Relaxed structures: Pm-3m SrTiO3(100) on P-4m2 AlGaAs2(100) [zincblende (110)]

3 cells of SrTiO3(100) on 2 of AlGaAs2(100), with [010] along [010]; the film is strained by +2.4% and −3.1% in the plane and +0.5% along its normal. The learned potential PET-MAD placed the film on the substrate, for up to three pairs of terminations. DFT then relaxed up to 6 Å on each side of the interface, with the rest of the substrate held and the rest of the film rigid, and the same atoms of each slab alone.

The interface (12 Al, 24 As, 12 Ga, 45 O, 15 Sr and 15 Ti atoms), relaxed in r2SCAN+rVV10:
123
Lattice="3.9959 0 0 0 11.3438 0 0 0 56" pbc="T T F"
As 1.995 4.082 6.656
As 1.995 9.754 6.656
Ga 3.993 5.254 7.348
Ga 3.993 10.925 7.348
Al 1.998 2.847 8.787
Al 1.998 8.518 8.787
As 3.994 1.431 8.905
As 3.994 7.103 8.905
As 2.001 4.216 10.86
Ga 0.004 5.654 10.903
As 2.001 9.888 10.86
Ga 0.004 11.325 10.903
As 0 1.421 12.881
Al 1.998 2.836 12.881
As 0 7.093 12.881
Al 1.998 8.508 12.881
Ga 0 0 14.879
As 1.998 4.251 14.879
Ga 0 5.672 14.879
As 1.998 9.923 14.879
As 0 1.421 16.877
Al 1.998 2.836 16.877
As 0 7.093 16.877
Al 1.998 8.508 16.877
Ga 0 0 18.875
As 1.998 4.251 18.875
Ga 0 5.672 18.875
As 1.998 9.923 18.875
As 0 1.421 20.873
Al 1.998 2.836 20.873
As 0 7.093 20.873
Al 1.998 8.508 20.873
Ga 0 0 22.871
As 1.998 4.251 22.871
Ga 0 5.672 22.871
As 1.998 9.923 22.871
As 3.994 1.455 24.834
Al 1.996 8.475 24.828
Al 1.996 2.877 24.944
As 3.994 7.049 24.886
Ga 3.991 0.06 26.825
As 1.994 9.98 26.77
Ga 3.993 5.565 26.862
As 1.995 4.164 27.084
Al 1.998 8.149 28.291
As 3.983 1.283 28.853
As 0 6.979 28.949
Al 1.985 2.632 29.201
O 1.982 3.226 30.869
Sr 3.962 4.788 31.534
O 2.01 6.785 31.715
Sr 3.977 8.501 31.74
O 2.005 10.236 31.704
Sr 0.017 0.849 31.77
O 2.053 1.021 33.357
O 0.05 2.86 33.414
O 2.076 4.703 33.46
Ti 1.959 6.632 33.507
Ti 1.984 10.37 33.53
O 0.033 6.622 33.623
O 0.028 10.431 33.64
Ti 1.922 2.869 33.661
O 2.045 8.524 33.797
O 1.986 2.829 35.484
Sr 3.974 0.872 35.591
Sr 3.966 4.845 35.564
O 2 6.538 35.598
Sr 3.993 8.507 35.564
O 2 10.54 35.583
O 1.99 0.963 37.51
Ti 1.99 2.853 37.51
O 3.988 2.853 37.51
O 1.99 4.744 37.51
Ti 1.99 6.635 37.51
O 3.988 6.635 37.51
O 1.99 8.525 37.51
Ti 1.99 10.416 37.51
O 3.988 10.416 37.51
Sr 3.988 0.963 39.47
O 1.99 2.853 39.47
Sr 3.988 4.744 39.47
O 1.99 6.635 39.47
Sr 3.988 8.525 39.47
O 1.99 10.416 39.47
O 1.99 0.963 41.43
Ti 1.99 2.853 41.43
O 3.988 2.853 41.43
O 1.99 4.744 41.43
Ti 1.99 6.635 41.43
O 3.988 6.635 41.43
O 1.99 8.525 41.43
Ti 1.99 10.416 41.43
O 3.988 10.416 41.43
Sr 3.988 0.963 43.39
O 1.99 2.853 43.39
Sr 3.988 4.744 43.39
O 1.99 6.635 43.39
Sr 3.988 8.525 43.39
O 1.99 10.416 43.39
O 2.101 0.962 45.344
O 0.067 2.853 45.337
Ti 1.907 2.855 45.325
O 2.101 4.743 45.344
O 0.067 6.634 45.337
Ti 1.907 6.636 45.325
O 2.101 8.524 45.344
O 0.067 10.415 45.337
Ti 1.907 10.417 45.325
O 2.037 2.853 47.297
O 2.037 6.634 47.297
O 2.037 10.415 47.297
Sr 3.92 0.964 47.386
Sr 3.92 4.745 47.386
Sr 3.92 8.526 47.386
O 0.09 2.854 49.148
Ti 1.886 2.856 49.149
O 0.09 6.635 49.148
Ti 1.886 6.637 49.149
O 0.09 10.416 49.148
Ti 1.886 10.418 49.149
O 2.09 0.962 49.358
O 2.09 4.743 49.358
O 2.09 8.524 49.358

The strained slab of Pm-3m SrTiO3(100) alone (45 O, 15 Sr and 15 Ti atoms), relaxed in r2SCAN+rVV10:
75
Lattice="3.9959 0 0 0 11.3438 0 0 0 30.72" pbc="T T F"
O 2.016 2.831 6.5
O 2.017 6.611 6.5
O 2.017 10.393 6.5
Sr 3.938 0.939 6.7
Sr 3.939 4.721 6.7
Sr 3.937 8.503 6.7
O 0.025 2.83 8.449
Ti 1.933 2.83 8.412
O 0.026 6.612 8.449
Ti 1.932 6.612 8.412
O 0.026 10.393 8.45
Ti 1.931 10.393 8.412
O 2.046 0.94 8.466
O 2.045 4.721 8.466
O 2.046 8.502 8.466
O 2 2.83 10.421
O 2 6.612 10.421
O 2 10.393 10.421
Sr 3.965 0.941 10.466
Sr 3.965 4.721 10.466
Sr 3.964 8.502 10.466
O 1.987 0.94 12.367
Ti 1.987 2.831 12.367
O 3.985 2.831 12.367
O 1.987 4.721 12.367
Ti 1.987 6.612 12.367
O 3.985 6.612 12.367
O 1.987 8.502 12.367
Ti 1.987 10.393 12.367
O 3.985 10.393 12.367
Sr 3.985 0.94 14.327
O 1.987 2.831 14.327
Sr 3.985 4.721 14.327
O 1.987 6.612 14.327
Sr 3.985 8.502 14.327
O 1.987 10.393 14.327
O 1.987 0.94 16.287
Ti 1.987 2.831 16.287
O 3.985 2.831 16.287
O 1.987 4.721 16.287
Ti 1.987 6.612 16.287
O 3.985 6.612 16.287
O 1.987 8.502 16.287
Ti 1.987 10.393 16.287
O 3.985 10.393 16.287
Sr 3.985 0.94 18.247
O 1.987 2.831 18.247
Sr 3.985 4.721 18.247
O 1.987 6.612 18.247
Sr 3.985 8.502 18.247
O 1.987 10.393 18.247
O 2.098 0.939 20.201
O 0.064 2.83 20.194
Ti 1.904 2.832 20.182
O 2.098 4.72 20.201
O 0.064 6.611 20.194
Ti 1.904 6.613 20.182
O 2.098 8.502 20.201
O 0.064 10.392 20.194
Ti 1.904 10.395 20.182
Sr 3.917 0.941 22.243
O 2.034 2.83 22.155
Sr 3.917 4.722 22.243
O 2.034 6.611 22.155
Sr 3.917 8.504 22.243
O 2.034 10.392 22.155
O 0.087 2.831 24.005
Ti 1.883 2.833 24.007
O 0.087 6.612 24.005
Ti 1.883 6.614 24.007
O 0.087 10.393 24.005
Ti 1.883 10.396 24.007
O 2.087 0.939 24.215
O 2.087 4.72 24.215
O 2.087 8.501 24.215

The interface (12 Al, 24 As, 12 Ga, 45 O, 15 Sr and 15 Ti atoms), relaxed in r2SCAN+rVV10:
123
Lattice="3.9959 0 0 0 11.3438 0 0 0 56" pbc="T T F"
As 1.995 4.082 6.987
As 1.995 9.754 6.987
Ga 3.993 5.254 7.679
Ga 3.993 10.925 7.679
Al 1.998 2.847 9.118
Al 1.998 8.518 9.118
As 3.994 1.431 9.236
As 3.994 7.103 9.236
As 2.001 4.216 11.191
Ga 0.004 5.654 11.234
As 2.001 9.888 11.191
Ga 0.004 11.325 11.234
As 0 1.421 13.213
Al 1.998 2.836 13.213
As 0 7.093 13.213
Al 1.998 8.508 13.213
Ga 0 0 15.21
As 1.998 4.251 15.21
Ga 0 5.672 15.21
As 1.998 9.923 15.21
As 0 1.421 17.208
Al 1.998 2.836 17.208
As 0 7.093 17.208
Al 1.998 8.508 17.208
Ga 0 0 19.206
As 1.998 4.251 19.206
Ga 0 5.672 19.206
As 1.998 9.923 19.206
As 0 1.421 21.204
Al 1.998 2.836 21.204
As 0 7.093 21.204
Al 1.998 8.508 21.204
Ga 0 0 23.202
As 1.998 4.251 23.202
Ga 0 5.672 23.202
As 1.998 9.923 23.202
As 3.967 7.173 25.116
As 0.024 1.385 25.201
Al 2.02 2.825 25.24
Al 1.97 8.557 25.232
Ga 0.016 5.739 27.033
As 1.991 4.356 27.189
Ga 3.973 11.278 27.186
As 2.003 9.847 27.345
As 3.685 1.606 28.879
Al 1.596 3.005 29.214
As 0.28 6.88 29.168
Al 2.282 8.277 29.275
O 0.778 3.522 30.796
O 2.361 8.954 30.998
Ti 0.195 1.387 31.362
Ti 0.308 5.321 31.402
O 0.404 10.926 31.412
O 2.545 5.289 31.542
Ti 0.305 9.007 31.534
O 2.417 1.534 31.662
O 0.453 7.22 31.932
O 0.293 9.263 33.342
O 0.395 1.637 33.406
Sr 2.315 3.377 33.365
O 0.447 5.066 33.386
Sr 2.388 7.07 33.44
Sr 2.276 11.056 33.389
O 0.446 7.196 35.239
Ti 0.291 1.526 35.327
O 2.42 1.501 35.346
Ti 0.321 5.254 35.329
O 2.41 9.071 35.337
O 2.437 5.305 35.35
Ti 0.281 9.084 35.379
O 0.458 10.967 35.354
O 0.466 3.401 35.453
O 0.364 1.515 37.3
Sr 2.362 3.406 37.3
O 0.364 5.296 37.3
Sr 2.362 7.187 37.3
O 0.364 9.078 37.3
Sr 2.362 10.968 37.3
Ti 0.364 1.515 39.26
O 2.362 1.515 39.26
O 0.364 3.406 39.26
Ti 0.364 5.296 39.26
O 2.362 5.296 39.26
O 0.364 7.187 39.26
Ti 0.364 9.078 39.26
O 2.362 9.078 39.26
O 0.364 10.968 39.26
O 0.364 1.515 41.219
Sr 2.362 3.406 41.219
O 0.364 5.296 41.219
Sr 2.362 7.187 41.219
O 0.364 9.078 41.219
Sr 2.362 10.968 41.219
Ti 0.364 1.515 43.179
O 2.362 1.515 43.179
O 0.364 3.406 43.179
Ti 0.364 5.296 43.179
O 2.362 5.296 43.179
O 0.364 7.187 43.179
Ti 0.364 9.078 43.179
O 2.362 9.078 43.179
O 0.364 10.968 43.179
O 0.361 1.515 45.119
Sr 2.368 3.405 45.081
O 0.361 5.296 45.119
Sr 2.368 7.186 45.081
O 0.361 9.078 45.119
Sr 2.368 10.968 45.081
Ti 0.382 1.516 47.134
O 2.352 1.515 47.098
O 0.35 3.405 47.079
Ti 0.382 5.298 47.134
O 2.352 5.296 47.098
O 0.35 7.187 47.079
Ti 0.382 9.079 47.134
O 2.352 9.077 47.098
O 0.35 10.968 47.079
Sr 2.376 3.408 48.838
Sr 2.376 7.189 48.838
Sr 2.376 10.971 48.838
O 0.356 1.514 49.04
O 0.356 5.295 49.04
O 0.356 9.076 49.04

The strained slab of Pm-3m SrTiO3(100) alone (45 O, 15 Sr and 15 Ti atoms), relaxed in r2SCAN+rVV10:
75
Lattice="3.9959 0 0 0 11.3438 0 0 0 30.72" pbc="T T F"
O 0.457 3.407 6.511
O 0.457 7.189 6.512
O 0.457 10.97 6.509
Ti 0.254 1.517 6.709
O 2.453 1.517 6.721
Ti 0.254 5.298 6.709
O 2.453 5.298 6.72
Ti 0.254 9.08 6.708
O 2.453 9.079 6.72
Sr 2.287 3.408 8.469
Sr 2.287 7.189 8.467
Sr 2.287 10.97 8.47
O 0.403 1.516 8.561
O 0.403 5.298 8.561
O 0.403 9.08 8.561
Ti 0.276 1.517 10.536
O 2.426 1.517 10.53
O 0.463 3.407 10.52
Ti 0.276 5.298 10.535
O 2.426 5.298 10.53
O 0.463 7.189 10.52
Ti 0.276 9.079 10.536
O 2.426 9.079 10.53
O 0.463 10.97 10.52
O 0.356 1.517 12.476
Sr 2.354 3.407 12.476
O 0.356 5.298 12.476
Sr 2.354 7.189 12.476
O 0.356 9.079 12.476
Sr 2.354 10.97 12.476
Ti 0.356 1.517 14.435
O 2.354 1.517 14.435
O 0.356 3.407 14.435
Ti 0.356 5.298 14.435
O 2.354 5.298 14.435
O 0.356 7.189 14.435
Ti 0.356 9.079 14.435
O 2.354 9.079 14.435
O 0.356 10.97 14.435
O 0.356 1.517 16.395
Sr 2.354 3.407 16.395
O 0.356 5.298 16.395
Sr 2.354 7.189 16.395
O 0.356 9.079 16.395
Sr 2.354 10.97 16.395
Ti 0.356 1.517 18.355
O 2.354 1.517 18.355
O 0.356 3.407 18.355
Ti 0.356 5.298 18.355
O 2.354 5.298 18.355
O 0.356 7.189 18.355
Ti 0.356 9.079 18.355
O 2.354 9.079 18.355
O 0.356 10.97 18.355
O 0.353 1.517 20.295
Sr 2.36 3.407 20.256
O 0.353 5.298 20.295
Sr 2.36 7.188 20.256
O 0.353 9.079 20.295
Sr 2.36 10.969 20.256
Ti 0.373 1.518 22.31
O 2.344 1.516 22.274
O 0.342 3.407 22.255
Ti 0.373 5.299 22.31
O 2.344 5.298 22.274
O 0.342 7.188 22.255
Ti 0.373 9.081 22.31
O 2.344 9.079 22.274
O 0.342 10.969 22.255
Sr 2.368 3.41 24.014
Sr 2.368 7.191 24.014
Sr 2.368 10.972 24.014
O 0.348 1.515 24.216
O 0.348 5.296 24.216
O 0.348 9.078 24.216

The interface (12 Al, 24 As, 12 Ga, 45 O, 15 Sr and 15 Ti atoms), relaxed in r2SCAN+rVV10:
123
Lattice="3.9959 0 0 0 11.3438 0 0 0 57.6" pbc="T T F"
As 3.987 1.241 7.283
As 3.987 6.913 7.283
Al 1.989 2.427 7.94
Al 1.989 8.099 7.94
Ga 0 0.022 9.431
Ga 0 5.694 9.431
As 1.997 4.26 9.522
As 1.997 9.932 9.522
As 3.993 1.405 11.497
Al 1.996 2.828 11.523
As 3.993 7.076 11.497
Al 1.996 8.499 11.523
Ga 0 0 13.508
As 1.998 4.251 13.508
Ga 0 5.672 13.508
As 1.998 9.923 13.508
As 0 1.421 15.506
Al 1.998 2.836 15.506
As 0 7.093 15.506
Al 1.998 8.508 15.506
Ga 0 0 17.504
As 1.998 4.251 17.504
Ga 0 5.672 17.504
As 1.998 9.923 17.504
As 0 1.421 19.502
Al 1.998 2.836 19.502
As 0 7.093 19.502
Al 1.998 8.508 19.502
Ga 0 0 21.5
As 1.998 4.251 21.5
Ga 0 5.672 21.5
As 1.998 9.923 21.5
As 0 1.421 23.498
Al 1.998 2.836 23.498
As 0 7.093 23.498
Al 1.998 8.508 23.498
As 2 4.241 25.513
Ga 0.002 5.673 25.506
As 2.001 9.898 25.523
Ga 0.003 11.327 25.479
As 0.005 1.415 27.486
Al 2.003 2.837 27.539
As 0.005 7.104 27.535
Al 2.002 8.53 27.586
Ga 0.006 10.944 29.082
Ga 0.008 5.322 29.2
As 2.006 4.074 29.644
As 2.005 9.746 29.733
O 0.029 5.589 32.497
O 0.028 1.675 32.57
O 0.029 9.32 32.592
Sr 1.957 7.444 32.713
Sr 1.969 3.605 32.764
Sr 1.963 11.195 32.773
Ti 3.944 5.536 34.445
O 2.038 1.742 34.529
Ti 3.95 1.734 34.48
O 0.057 3.639 34.469
O 2.042 5.529 34.479
O 0.07 7.413 34.533
O 2.039 9.301 34.53
Ti 3.947 9.304 34.482
O 0.064 11.194 34.577
O 0.018 1.769 36.484
Sr 1.982 3.637 36.514
O 0.015 5.511 36.462
Sr 1.981 7.415 36.512
O 0.017 9.293 36.496
Sr 1.984 11.191 36.524
Ti 0.004 1.743 38.424
O 2.002 1.743 38.424
O 0.004 3.634 38.424
Ti 0.004 5.524 38.424
O 2.002 5.524 38.424
O 0.004 7.415 38.424
Ti 0.004 9.305 38.424
O 2.002 9.305 38.424
O 0.004 11.196 38.424
O 0.004 1.743 40.384
Sr 2.002 3.634 40.384
O 0.004 5.524 40.384
Sr 2.002 7.415 40.384
O 0.004 9.305 40.384
Sr 2.002 11.196 40.384
Ti 0.004 1.743 42.344
O 2.002 1.743 42.344
O 0.004 3.634 42.344
Ti 0.004 5.524 42.344
O 2.002 5.524 42.344
O 0.004 7.415 42.344
Ti 0.004 9.305 42.344
O 2.002 9.305 42.344
O 0.004 11.196 42.344
O 0.004 1.743 44.304
Sr 2.002 3.634 44.304
O 0.004 5.524 44.304
Sr 2.002 7.415 44.304
O 0.004 9.305 44.304
Sr 2.002 11.196 44.304
Ti 3.917 1.744 46.239
Ti 3.917 5.526 46.239
Ti 3.917 9.307 46.239
O 2.077 1.742 46.25
O 0.115 3.633 46.258
O 2.077 5.523 46.25
O 0.115 7.414 46.258
O 2.077 9.305 46.25
O 0.115 11.195 46.258
O 0.051 1.742 48.211
O 0.051 5.523 48.211
O 0.051 9.305 48.211
Sr 1.934 3.635 48.3
Sr 1.934 7.416 48.3
Sr 1.934 11.197 48.3
O 2.099 1.743 50.062
Ti 3.895 1.745 50.063
O 2.099 5.524 50.062
Ti 3.895 5.527 50.063
O 2.099 9.306 50.062
Ti 3.895 9.308 50.063
O 0.104 3.632 50.272
O 0.104 7.413 50.272
O 0.104 11.195 50.272
